Relaxed structures: Lu3Tc on amorphous ZrO2

The learned potential PET-MAD made the oxide and the electrode by melting and quenching. DFT then relaxed the atoms toward forces of 0.1 eV/Å.

A periodic stack of oxide and electrode (Lu35O84Tc12Zr42), relaxed in r2SCAN:
173
Lattice="10.5 0 0 0 10.5 0 0 0 24.9096" pbc="T T T"
Zr 0.98 6.036 0.037
Zr 3.524 9.61 0.199
Zr 2.936 2.811 0.36
Zr 9.205 9.322 0.499
O 8.001 7.487 0.588
Zr 9.699 2.447 0.773
Zr 6.565 0.969 0.988
O 0.282 4.305 0.995
O 0.064 7.791 1.088
O 4.948 2.514 1.242
O 4.835 8.183 1.169
O 10.229 0.413 1.409
O 3.123 0.753 1.469
O 7.646 2.775 1.502
O 7.507 9.726 1.623
Zr 6.115 4.219 1.802
O 4.534 5.646 1.752
O 1.873 6.093 2.142
O 2.381 8.895 2.063
Zr 6.786 7.861 2.163
O 2.609 3.16 2.397
Zr 1.413 0.127 2.512
O 7.226 5.753 2.58
Zr 3.711 7.274 2.739
O 5.732 0.599 2.93
O 10.181 2.679 3.023
Zr 1.031 4.302 2.966
Zr 0.592 7.524 3.119
Zr 4.101 1.879 3.196
O 10.065 5.712 3.34
O 8.297 7.96 3.595
O 5.269 3.594 3.671
O 5.443 7.473 3.701
O 0.226 9.467 3.684
O 2.443 0.884 4.083
O 8.393 0.417 4.249
O 2.362 7.554 4.242
Zr 8.333 5.957 4.274
Zr 9.001 2.314 4.694
O 7.844 3.993 4.729
Zr 6.334 0.226 4.91
O 1.673 4.783 4.901
Zr 9.213 9.159 5.15
O 4.717 1.506 5.198
O 10.367 7.394 5.325
O 4.762 9.371 5.292
Zr 5.881 3.303 5.649
Zr 3.045 10.228 5.877
O 7.19 1.84 5.968
O 10.441 2.609 5.988
Zr 1.979 6.633 6.047
O 7.502 6.592 6.009
O 7.279 9.365 6.148
O 4.088 6.479 6.236
Zr 5.735 7.688 6.265
Zr 1.972 3.376 6.425
O 10.266 10.068 6.553
O 4.081 3.397 6.813
O 2.22 1.37 6.886
O 2.295 8.611 6.935
O 2.18 5.147 7.489
Lu 0.126 1.254 7.791
Lu 4.491 5.244 8.023
Lu 0.261 8.507 8.014
Lu 7.997 6.02 8.052
Lu 3.945 1.635 8.323
Lu 6.954 9.925 8.418
Lu 3.52 8.753 8.852
Tc 5.939 7.356 9.202
Lu 7.393 2.784 9.273
Lu 1.394 5.31 9.436
Tc 8.998 0.53 10.046
Tc 0.681 9.967 10.118
Tc 5.539 1.218 10.574
Tc 4.11 6.494 10.783
Lu 8.778 8.178 10.818
Lu 0.483 2.343 10.873
Lu 4.085 3.631 11.213
Lu 2.982 0.507 11.264
Lu 5.659 9.165 11.457
Lu 1.803 7.847 11.632
Lu 9.361 4.764 11.749
Lu 6.404 5.763 11.936
Lu 7.86 1.662 12.287
Lu 10.486 10.302 12.803
Lu 1.858 5.003 13.244
Tc 2.173 2.18 13.429
Lu 5.061 1.931 13.711
Tc 10.357 2.617 13.863
Lu 4.255 7.186 13.871
Tc 4.556 4.52 14.124
Tc 1.441 8.256 14.318
Lu 9.556 6.979 14.365
Lu 7.262 9.667 14.431
Lu 3.278 10.114 14.356
Lu 7.401 4.164 14.517
Tc 8.668 1.6 15.139
Tc 6.941 6.965 15.063
Lu 0.564 0.157 15.759
Lu 2.73 3.063 16.002
Lu 10.005 3.919 16.433
Lu 1.953 6.602 16.457
Lu 5.385 5.329 16.793
Lu 6.224 1.786 16.904
Tc 8.218 6.091 17.072
Lu 5.315 8.758 17.078
Lu 8.704 8.74 17.327
O 4.004 6.947 17.397
O 1.425 4.655 17.451
O 5.158 0.222 18.147
O 3.322 2.503 18.133
O 5.828 3.626 18.091
Lu 9.526 1.267 18.229
O 1.374 7.203 18.591
O 9.836 3.376 18.709
O 6.938 8.794 18.666
O 7.469 1.759 18.855
Zr 10.242 5.903 18.899
Zr 1.473 3.2 19.037
O 2.948 9.201 18.977
O 1.193 0.952 19.075
Zr 0.82 9.224 19.123
Zr 7.801 3.853 19.184
Zr 3.353 7.114 19.341
Zr 3.342 0.688 19.369
Zr 7.414 6.904 19.547
O 9.124 10.098 19.499
Zr 6.678 0.064 19.675
Zr 4.555 3.458 19.762
O 3.271 5.06 19.802
O 5.343 7.035 19.948
O 5.065 1.53 20.373
O 8.807 5.523 20.387
O 0.774 4.728 20.506
O 6.273 4.309 20.583
O 5.251 9.684 21.004
O 8.69 2.985 21.209
O 0.661 8.838 21.205
O 3.201 7.619 21.269
Zr 9.126 9.248 21.412
O 2.8 0.572 21.487
O 7.535 0.127 21.594
O 7.509 7.822 21.617
O 4.088 3.376 21.928
Zr 2.503 4.689 21.856
Zr 5.224 7.857 21.88
Zr 9.72 4.47 22.115
O 10.079 0.593 22.289
Zr 4.718 0.741 22.42
O 1.143 3.274 22.491
Zr 5.897 4.178 22.631
O 4.427 5.785 22.597
Zr 8.321 1.643 22.708
O 7.684 5.133 22.694
Zr 1.971 8.281 22.689
O 1.429 6.277 22.81
Zr 1.41 1.232 22.897
O 6.288 2.178 22.983
O 3.958 9.16 23.111
O 9.205 8.701 23.483
Zr 8.008 6.936 23.559
O 5.972 7.351 23.747
O 3.383 1.516 23.786
O 9.287 3.117 23.802
O 9.768 5.867 23.83
O 1.644 9.877 24.009
O 2.8 4.719 24.53
O 5.363 0.098 24.592
O 2.699 7.47 24.649
O 8.33 0.81 24.681
O 5.839 4.671 24.7
Zr 4.431 6.262 24.664
O 1.12 2.013 24.883

A periodic stack of oxide and electrode (Lu35O84Tc12Zr42), relaxed in r2SCAN:
173
Lattice="10.5 0 0 0 10.5 0 0 0 24.4537" pbc="T T T"
O 3.071 9.546 0.235
Zr 1.866 3.435 0.265
Zr 7.116 5.647 0.443
O 3.152 7.079 0.943
O 0.444 2.042 0.972
Zr 9.118 8.885 1.064
O 5.47 1.338 1.28
Zr 9.287 3.156 1.33
O 0.435 4.618 1.288
O 2.815 1.715 1.387
O 8.003 0.146 1.527
O 3.246 4.262 1.619
Zr 1.798 8.692 1.652
O 0.091 7.151 1.798
O 5.861 4.983 1.994
O 8.467 5.045 2.049
O 7.762 7.796 2.108
O 0.203 9.949 2.059
O 7.714 2.671 2.46
Zr 4.146 2.737 2.63
Zr 3.58 6.049 2.695
Zr 1.128 1.19 2.788
O 2.664 10.16 3.01
Zr 10.325 5.429 3.113
Zr 7.115 0.826 3.231
O 10.317 2.818 3.309
O 4.962 7.394 3.336
O 2.378 7.708 3.451
O 5.786 9.801 3.463
Zr 6.885 4.264 3.604
O 1.733 5.267 3.779
O 5.7 2.339 3.909
Zr 6.989 8.108 3.893
O 8.326 9.782 3.93
O 2.665 2.328 3.987
O 4.403 4.6 4.074
Zr 4.029 9.048 4.258
O 10.007 6.965 4.405
O 8.963 4.49 4.508
O 6.982 6.108 4.564
O 0.499 0.843 4.852
O 7.891 1.576 5.112
Zr 9.748 2.658 5.433
Zr 2.736 4.225 5.366
Zr 1.259 7.505 5.372
O 4.471 0.338 5.495
Zr 2.547 0.878 5.773
O 8.06 8.095 5.835
O 2.569 9.175 5.761
Zr 9.148 10.048 5.764
Zr 8.748 6.049 5.9
O 2.955 6.399 5.886
O 5.195 8.06 5.873
O 6.388 3.933 5.955
Zr 5.217 5.789 6.015
Zr 5.802 1.876 6.129
O 1.027 3.389 6.204
O 3.768 2.627 6.357
O 0.126 8.912 6.457
O 0.126 6.354 6.845
O 9.075 4.142 6.958
O 9.673 1.21 7.14
Lu 3.539 7.872 7.512
Lu 6.745 8.208 7.589
Lu 7.228 4.256 8.061
Lu 0.409 4.535 8.066
Lu 3.807 3.409 8.418
Lu 10.294 8.022 8.399
Lu 8.059 0.639 8.588
Lu 0.824 1.044 8.669
Tc 5.249 6.043 8.844
Lu 4.589 0.198 9.182
Tc 6.079 2.288 9.527
Tc 8.201 8.43 10.243
Tc 1.478 3.166 10.289
Lu 2.744 5.77 10.281
Lu 2.099 9.023 10.439
Lu 5.358 7.928 10.848
Tc 9.773 10.108 10.768
Lu 9.217 2.757 11.001
Lu 6.596 4.679 11.277
Lu 9.742 6.28 11.397
Lu 3.892 2.377 11.509
Lu 7.006 0.257 11.568
Lu 1.204 0.937 12.372
Lu 1.29 4.126 12.772
Lu 1.986 7.59 13.091
Lu 4.416 5.655 13.403
Lu 9.782 9.072 13.382
Lu 4.242 10.058 13.587
Tc 8.751 4.396 13.733
Lu 7.257 7.385 13.726
Lu 5.827 2.614 13.889
Lu 8.814 1.445 14.101
Tc 2.932 1.946 14.449
Tc 10.08 6.174 14.532
Tc 6.618 5.047 14.966
Tc 1.96 5.745 15.049
Tc 1.027 0.509 15.219
Lu 0.43 3.213 15.525
Tc 6.572 10.095 15.593
Lu 1.707 8.411 16.127
Lu 5.023 7.499 16.242
Lu 4.174 4.042 16.258
Lu 9.159 9.768 16.529
Lu 4.162 0.521 16.744
Lu 8.348 6.45 16.861
Lu 7.083 2.187 16.964
O 3.535 8.942 17.189
Zr 1.443 5.49 17.563
O 0.58 3.407 17.665
O 5.024 2.459 17.783
Lu 0.844 1.216 18.117
O 1.667 7.454 18.143
O 3.176 4.553 18.158
O 8.291 8.3 18.171
O 8.017 3.512 18.415
Zr 6.605 9.485 18.394
O 9.792 6.018 18.576
O 5.411 7.604 18.753
O 9.818 10.353 18.77
Zr 10.389 8.213 18.978
O 7.334 0.941 19.099
Zr 9.86 3.945 19.231
Zr 3.273 8.455 19.164
O 2.505 1.638 19.441
Zr 3.857 3.131 19.376
O 4.683 10.044 19.487
Zr 7.048 2.812 20.093
O 3.319 6.62 20.086
O 1.667 9.28 20.093
O 10.396 2.117 20.159
O 5.57 4.406 20.302
Zr 8.984 0.191 20.616
O 0.566 4.888 20.623
Zr 5.335 6.48 20.562
O 5.178 2.041 20.709
Zr 9.36 6.386 20.815
O 8.497 4.264 20.909
O 9.39 8.645 21.018
O 2.927 3.639 21.181
O 7.305 6.806 21.281
O 7.065 9.887 21.304
Zr 5.124 0.054 21.426
Zr 1.673 1.687 21.407
O 8.09 1.819 21.592
Zr 2.147 5.722 21.658
O 5.083 8.234 21.73
O 0.216 0.252 21.894
Zr 0.805 8.747 22.031
O 3.179 0.461 22.219
O 4.284 5.674 22.313
Zr 4.902 3.652 22.424
O 0.147 6.724 22.374
O 2.521 7.722 22.447
Zr 9.294 3.227 22.505
Zr 7.117 8.271 22.718
O 0.742 2.814 22.843
O 5.614 1.596 23.059
O 3.467 2.789 23.618
O 6.37 4.34 23.601
O 1.729 5.204 23.633
O 5.455 9.746 23.628
Zr 4.076 7.942 23.707
O 8.25 9.677 23.727
O 9.099 4.626 23.988
O 8.485 2.19 24.133
O 5.953 7.169 24.109
O 8.544 7.15 24.124
Zr 7.087 0.781 24.266
Zr 3.997 0.855 24.317
Zr 0.017 6.252 24.35
O 0.45 8.484 24.259

A periodic stack of oxide and electrode (Lu35O84Tc12Zr42), relaxed in r2SCAN:
173
Lattice="10.5 0 0 0 10.5 0 0 0 24.4971" pbc="T T T"
O 5.643 2.344 0.011
Zr 4.682 0.551 0.215
Zr 3.971 4.231 0.198
Zr 7.537 9.096 0.151
Zr 7.735 1.772 0.291
O 3.067 2.156 0.349
O 3.486 6.191 0.32
O 9.617 8.327 0.264
O 9.436 3.044 0.37
O 1.793 8.351 0.37
Zr 5.503 7.045 0.749
O 0.953 0.622 0.783
O 8.825 0.209 1.111
O 8.493 5.289 1.323
O 6.297 10.49 1.417
O 0.641 5.876 1.592
O 3.506 10.396 1.708
Zr 9.415 7.066 1.818
O 7.319 7.669 1.847
O 1.041 3.199 1.877
O 7.429 2.745 2.043
O 4.558 8.18 2.124
Zr 2.461 8.669 2.248
O 3.6 3.973 2.298
Zr 2.617 1.774 2.378
Zr 9.337 3.685 2.351
O 5.659 5.591 2.516
Zr 10 0.054 2.749
O 4.682 1.71 2.823
O 0.291 8.498 2.834
Zr 5.768 3.59 3.001
Zr 1.924 4.875 3.163
Zr 5.294 10.14 3.226
O 2.423 6.888 3.349
O 1.568 0.171 3.365
O 9.699 1.926 3.492
Zr 6.74 6.757 3.769
O 8.954 6.771 3.819
O 7.597 4.422 3.935
O 10.482 4.418 4.059
O 3.596 9.281 4.219
O 8.938 9.679 4.202
O 2.214 2.746 4.252
O 6.317 8.665 4.257
O 6.298 0.611 4.802
O 5.333 3.337 4.918
Zr 10.166 8.131 4.895
Zr 0.315 2.557 5.195
O 2.685 5.173 5.174
O 5.158 6.352 5.156
Zr 3.439 7.29 5.159
Zr 8.795 5.117 5.423
Zr 2.346 10.366 5.497
O 0.461 0.674 5.795
O 1.533 8.404 5.776
O 7.55 6.719 5.893
Zr 7.276 9.543 5.908
Zr 3.611 3.294 6.037
Zr 6.875 2.238 6.069
O 10.301 6.392 6.078
O 3.567 1.245 6.222
O 9.104 3.164 6.237
O 8.208 0.723 6.599
O 9.21 8.783 6.597
O 1.512 3.266 6.793
Lu 1.444 5.456 7.017
Lu 5.966 5.89 7.096
Lu 9.998 0.051 7.616
O 3.817 4.351 7.888
Lu 9.049 7.044 7.945
Lu 4.226 0.365 8.106
Lu 2.216 8.327 8.103
Tc 7.003 0.731 8.393
Lu 8.839 3.567 8.452
Lu 1.966 3.098 8.987
Lu 5.583 3.159 9.036
Lu 6.206 8.492 9.492
Tc 0.491 5.507 9.633
Lu 3.671 5.867 9.63
Tc 1.581 0.047 9.685
Lu 8.584 0.391 10.435
Lu 0.035 8.021 10.644
Lu 7.369 5.659 10.651
Tc 7.553 2.905 11.112
Tc 2.693 1.501 11.176
Lu 5.524 0.721 11.343
Lu 10.359 2.98 11.313
Lu 3.076 8.767 11.578
Tc 5.31 6.997 12.117
Lu 1.68 5.625 12.185
Lu 0.43 0.033 12.535
Lu 5.249 3.928 12.517
Lu 8.092 8.19 12.711
Tc 3.385 0.528 13.31
Lu 8.902 4.75 13.411
Lu 7.737 1.596 13.637
Tc 0.594 7.724 13.739
Lu 2.232 2.883 13.759
Tc 6.405 6.321 14.094
Lu 5.576 9.398 14.315
Tc 5.099 1.704 14.543
Lu 3.507 7.077 14.493
Tc 1.624 9.74 14.627
Tc 8.53 6.517 15.414
Lu 0.813 5.43 15.539
Lu 10.406 1.715 15.554
Lu 4.51 4.301 15.735
Lu 9.351 9.105 15.81
Lu 3.317 0.784 16.404
Lu 7.947 4.014 16.588
Lu 1.71 8.216 16.976
Lu 6.67 0.776 17.074
Lu 6.396 7.188 17.199
O 0.332 2.083 17.59
O 1.102 6.166 17.632
O 4.113 4.216 17.871
O 10.216 8.658 17.939
Zr 9.51 6.542 18.053
O 2.363 10.022 18.072
O 6.418 9.308 18.245
O 4.728 0.946 18.255
O 7.025 2.83 18.267
Zr 0.326 0.095 18.363
O 9.386 4.399 18.481
Zr 3.054 5.95 18.57
Zr 4.24 9.211 18.615
Zr 5.049 2.835 18.944
O 4.9 7.217 18.883
O 7.152 5.877 18.96
Zr 0.349 3.091 19.304
Zr 8.215 8.923 19.284
O 2.361 7.721 19.641
O 1.72 4.426 19.801
O 9.354 0.096 19.877
O 1.286 1.324 19.858
Zr 7.934 4.225 19.995
O 9.343 7.332 20.146
O 4.099 5.32 20.384
O 3.916 2.464 20.627
O 9.294 2.781 20.638
O 6.14 3.643 20.591
Zr 5.771 6.435 20.622
O 3.936 9.811 20.632
O 6.948 8.317 20.891
O 6.632 0.906 20.996
Zr 2.667 0.976 21.255
Zr 2.564 8.091 21.516
Zr 8.653 0.897 21.627
O 7.656 5.579 21.621
Zr 2.724 4.298 21.65
O 4.615 7.664 21.816
Zr 5.633 9.568 21.971
Zr 9.056 7.349 22.14
Zr 5.717 2.417 22.247
O 2.351 6.189 22.24
O 1.773 2.484 22.284
O 1.882 9.96 22.375
O 9.01 9.409 22.471
O 0.605 7.848 22.577
O 4.419 0.795 22.671
O 4.383 3.903 22.718
O 7.607 3.011 22.955
O 10.07 1.161 23.106
O 7.09 0.377 23.353
O 9.815 5.777 23.358
O 7.427 7.15 23.694
Zr 0.303 9.707 23.746
Zr 7.892 5.021 23.812
O 1.925 4.35 23.906
O 5.328 9.07 23.951
Zr 1.346 6.386 24.093
Zr 0.906 2.448 24.255
O 5.94 5.052 24.478

A periodic stack of oxide and electrode (Lu35O84Tc12Zr42), relaxed in r2SCAN:
173
Lattice="10.5 0 0 0 10.5 0 0 0 24.6793" pbc="T T T"
O 5.872 3.507 0.115
O 7.939 10.242 0.162
Zr 7.556 4.891 0.27
O 2.175 5.51 0.334
Zr 6.795 1.537 0.49
O 8.456 2.783 0.47
Zr 4.261 5.297 0.495
O 8.32 6.903 1.017
O 10.309 0.962 1.078
O 3.966 7.294 1.287
O 10.225 8.783 1.332
O 0.43 3.427 1.473
O 2.487 9.812 1.506
O 5.245 1.118 1.841
O 3.471 3.903 1.944
O 5.83 5.519 1.936
O 6.335 8.849 1.88
O 0.278 6.344 1.972
O 8.268 4.489 2.268
Zr 1.579 4.867 2.378
O 7.65 1.388 2.46
Zr 0.851 10.29 2.513
Zr 9.268 2.663 2.588
Zr 5.314 7.391 2.795
Zr 9.225 7.56 2.863
Zr 3.996 2.203 3.05
Zr 6.629 10.357 3.327
O 2.256 1.176 3.385
O 8.452 9.385 3.477
O 7.352 6.955 3.626
Zr 6.908 4.864 3.704
O 10.193 1.148 3.797
O 0.22 3.827 3.909
O 2.414 5.91 3.983
O 0.492 8.9 3.999
O 5.43 3.479 4.064
O 5.347 8.84 4.359
O 5.076 0.968 4.466
O 5.192 6.143 4.485
O 8.092 3.201 4.559
O 9.947 6.547 4.554
O 2.903 3.221 4.724
Zr 1.146 2.197 4.994
Zr 9.453 9.981 5.244
Zr 1.327 7.248 5.348
O 7.493 0.497 5.36
Zr 9.493 4.802 5.446
Zr 3.906 4.866 5.36
Zr 6.448 2.294 5.603
O 7.481 5.405 5.757
Zr 6.544 7.344 5.789
Zr 4.353 10.065 5.901
O 2.817 8.628 6.115
O 0.286 0.796 6.25
O 8.147 8.594 6.181
O 0.257 3.418 6.503
O 2.661 5.844 6.627
O 5.152 3.65 6.696
O 5.372 0.939 7.065
O 5.435 8.734 7.067
Lu 1.394 9.847 7.359
Lu 7.142 10.192 7.611
Lu 9.426 7.613 7.653
Lu 1.025 5.011 7.835
Lu 3.892 7.229 7.797
Lu 6.662 4.883 7.892
Lu 9.819 2.023 7.958
Lu 4.366 2.37 8.351
Tc 9.499 10.006 9.534
Lu 6.884 7.53 9.666
Lu 0.976 8.003 9.966
Lu 1.596 1.088 10.13
Tc 9.935 5.679 10.09
Lu 7.326 2.286 10.188
Tc 5.028 5.434 10.303
Lu 2.445 4.413 10.485
Tc 10.203 3.472 10.69
Tc 7.438 9.992 10.79
Lu 3.788 7.901 11.105
Tc 4.876 3.236 11.264
Lu 7.634 5.175 11.648
Lu 4.914 0.445 11.677
Lu 9.526 1.069 12.055
Lu 9.175 8.096 12.133
Tc 6.212 7.865 12.308
Lu 1.145 6.133 12.639
Lu 2.164 2.358 13.085
Lu 4.415 5.358 13.3
Lu 1.707 9.526 13.305
Lu 6.566 2.785 13.679
Lu 9.774 3.859 13.931
Tc 4.608 8.409 13.932
Lu 7.22 10.114 14.03
Tc 4.374 0.284 14.521
Tc 10.357 0.95 14.468
Lu 7.394 6.759 14.576
Tc 10.168 6.645 14.655
Tc 4.111 2.752 14.82
Lu 2.366 7.244 15.77
Lu 9.839 9.055 15.899
Lu 2.157 0.747 16.25
Lu 2.024 4.009 16.302
Lu 5.448 4.704 16.589
Lu 5.5 8.56 16.634
Lu 9.365 2.072 16.721
Lu 5.623 1.46 16.832
Lu 9.185 5.436 16.991
O 7.614 1.515 17.925
O 0.635 1.941 17.942
O 0.18 9.473 17.894
O 2.1 7.147 17.971
O 7.321 5.171 18.248
O 5.58 10.272 18.197
O 2.894 0.667 18.383
O 5.261 3.083 18.401
O 4.673 7.83 18.574
O 2.431 4.096 18.689
O 10.312 5.675 18.846
Zr 7.588 10.097 18.771
Zr 0.361 7.618 18.94
Zr 7.352 3.304 18.974
Zr 3.576 6.126 18.977
Zr 6.748 6.913 19.086
Zr 0.78 0.371 19.285
Zr 0.303 3.72 19.292
Zr 3.559 2.473 19.428
O 8.416 8.268 19.401
Zr 3.986 9.634 19.416
O 9.344 0.64 19.844
O 2.026 9.247 20.017
O 8.913 3.475 20.346
O 5.363 6.003 20.413
O 1.598 1.839 20.518
O 4.222 0.764 20.699
O 6.569 2.602 20.817
O 7.018 10.213 20.764
O 2.672 6.412 20.906
O 0.045 8.19 20.984
O 0.654 4.433 21.249
O 8.197 6.436 21.22
O 4.578 8.626 21.172
O 3.658 3.324 21.284
Zr 8.331 1.516 21.513
Zr 8.558 8.518 21.498
Zr 1.958 8.15 21.906
Zr 9.187 4.852 21.977
Zr 5.221 6.865 22.257
Zr 5.315 10.305 22.308
Zr 2.533 1.517 22.382
O 9.166 10.33 22.386
Zr 5.558 3.219 22.522
Zr 2.215 5.002 22.462
O 6.69 8.404 22.563
O 9.439 2.713 22.673
O 3.036 9.952 22.749
O 7.273 4.42 22.836
O 0.838 6.437 22.801
O 6.808 1.364 23.033
O 4.339 4.93 23.086
O 4.389 1.623 23.222
O 3.462 7.307 23.239
O 1.852 3.206 23.431
O 0.873 0.881 23.464
O 9.09 8.078 23.604
O 1.212 8.611 23.926
O 9.516 5.091 24.078
O 6.09 6.471 24.218
O 5.202 9.52 24.233
Zr 10.01 9.976 24.234
Zr 0.073 2.601 24.331
Zr 7.153 8.357 24.636
Zr 0.04 6.88 24.673
Zr 3.301 8.898 24.674

A periodic stack of oxide and electrode (Lu35O84Tc12Zr42), relaxed in r2SCAN:
173
Lattice="10.5 0 0 0 10.5 0 0 0 24.5332" pbc="T T T"
Zr 2.052 2.684 0.089
Zr 1.973 7.645 0.162
Zr 9.623 0.087 0.312
Zr 9.663 5.679 0.432
Zr 7.322 3.28 0.507
O 0.685 9.374 0.802
O 5.97 10.198 0.789
O 3.268 1.151 0.984
O 0.663 4.046 1.111
O 3.183 4 1.137
O 0.641 1.435 1.169
O 8.589 1.677 1.218
O 3.507 6.483 1.242
O 3.118 8.969 1.315
O 5.845 4.606 1.537
O 0.829 6.615 1.486
O 6.074 7.464 1.459
O 6.112 2.115 1.831
O 8.578 4.309 1.897
O 8.762 6.885 1.889
O 8.546 9.662 1.934
Zr 1.956 10.465 2.137
Zr 2.086 5.228 2.354
Zr 6.952 0.329 2.461
Zr 10.065 2.764 2.477
Zr 4.354 7.94 2.65
Zr 7.069 5.988 2.679
Zr 5.304 3.221 3.31
Zr 9.26 8.293 3.342
O 5.642 9.474 3.351
O 1.326 1.579 3.6
O 3.871 1.783 3.712
O 0.81 4.136 3.731
O 3.548 4.37 3.661
O 2.744 6.836 3.726
O 0.462 9.586 3.653
O 5.308 6.543 3.827
O 3.093 9.497 3.892
O 9.135 1.756 3.983
O 6.862 4.303 4.06
O 0.132 7.011 4.214
O 6.271 1.307 4.307
O 7.864 7.054 4.271
O 8.322 9.592 4.746
Zr 4.553 0.142 4.78
Zr 2.542 2.855 4.885
Zr 1.617 8.188 5.002
Zr 0.053 0.747 5.065
Zr 4.008 5.807 5.307
Zr 0.191 5.358 5.39
O 4.772 3.741 5.723
Zr 7.114 8.047 5.941
Zr 7.485 0.63 5.96
O 2.177 4.705 5.994
O 0.957 2.301 6.072
Zr 6.89 4.418 6.12
O 8.855 4.935 6.182
O 3.193 7.456 6.22
O 5.759 9.686 6.227
O 3.527 1.171 6.312
O 0.991 9.766 6.339
O 5.911 6.218 6.477
O 9.309 0.891 6.785
O 6.948 2.519 6.844
Lu 4.725 2.5 7.695
Lu 9.659 9.394 7.757
Lu 1.264 3.446 7.875
Lu 2.118 6.598 7.923
Lu 9.183 5.981 8.095
Lu 2.389 10.482 8.059
Lu 6.243 9.59 8.512
Lu 8.195 2.241 8.628
Lu 5.642 6.17 8.971
Tc 3.109 4.358 9.751
Tc 0.982 8.193 9.923
Tc 2.918 2.053 10.008
Tc 3.42 8.613 10.025
Tc 4.603 0.35 10.275
Tc 7.892 4.646 10.363
Tc 10.063 9.951 10.629
Lu 0.142 2.04 10.696
Lu 0.318 5.251 10.723
Lu 8.514 7.699 10.694
Lu 5.497 3.365 10.884
Lu 7.508 0.488 11.386
Lu 3.419 6.185 11.689
Lu 5.513 8.504 11.927
Lu 2.344 10.349 11.919
Tc 7.022 5.799 12.264
Lu 0.807 7.806 12.682
Lu 2.237 3.256 12.819
Lu 8.221 3.225 12.997
Lu 5.031 1.132 13.428
Lu 10.101 0.282 13.616
Lu 8.083 8.337 14.06
Tc 7.533 0.743 14.248
Lu 4.868 4.521 14.2
Tc 2.271 5.589 14.317
Lu 9.97 5.645 14.285
Lu 3.338 8.068 14.586
Tc 7.206 5.582 14.67
Tc 0.394 8.521 15.302
Lu 0.369 2.905 15.716
Lu 2.31 0.279 15.77
Lu 7.424 2.908 16.271
Lu 5.839 10.243 16.382
Lu 5.116 6.334 16.787
Lu 9.099 10.257 16.752
Lu 8.623 6.785 17.029
Lu 1.507 6.421 17.056
O 7.307 1.032 17.571
Lu 3.235 3.165 17.692
O 2.705 0.444 17.871
O 6.712 6.584 18.124
O 3.409 7.062 18.094
O 8.352 8.65 18.162
O 4.884 4.69 18.334
O 8.258 3.814 18.394
O 5.191 9.602 18.424
O 10.242 6.52 18.526
O 2.078 4.8 18.561
Zr 3.112 9.05 18.605
Zr 0.84 1.065 18.785
Zr 10.435 4.145 18.766
Zr 8.227 1.742 19.303
Zr 6.803 4.843 19.381
Zr 10.084 8.443 19.445
O 9.552 0.156 19.493
O 3.574 2.225 19.601
Zr 6.857 8.288 19.643
Zr 3.717 5.691 19.745
Zr 5.062 0.744 19.802
O 6.323 2.566 19.815
O 1.39 9.567 19.779
O 7.784 6.48 20.307
O 4.972 7.318 20.347
O 6.91 10.371 20.257
O 3.752 9.766 20.655
O 0.085 4.625 20.819
O 2.371 7.003 20.794
O 1.189 1.605 20.868
O 5.559 4.844 21.027
O 2.923 4.484 21.16
O 7.985 4.206 21.349
O 8.235 1.681 21.527
O 10.196 8.837 21.535
Zr 2.937 2.519 21.573
Zr 8.463 9.936 21.673
O 4.848 1.506 21.78
Zr 1.29 10.187 21.85
Zr 6.45 2.927 21.934
Zr 9.823 3.02 21.945
O 7.061 8.301 21.925
Zr 1.427 5.646 21.992
Zr 4.016 8.076 21.996
Zr 7.109 6.096 22.219
O 10.218 0.628 22.913
O 1.249 3.483 22.883
O 2.255 8.751 22.931
O 2.574 1.031 23.055
O 4.94 9.467 23.218
O 2.989 6.232 23.337
O 5.399 6.879 23.265
O 3.899 3.221 23.482
O 6.327 4.423 23.507
O 0.381 6.472 23.514
O 6.492 1.86 23.722
O 9.018 3.812 23.792
O 8.195 9.643 23.756
O 8.074 6.601 23.912
Zr 4.692 0.837 23.987
Zr 6.571 8.474 24.215
Zr 4.475 5.097 24.362
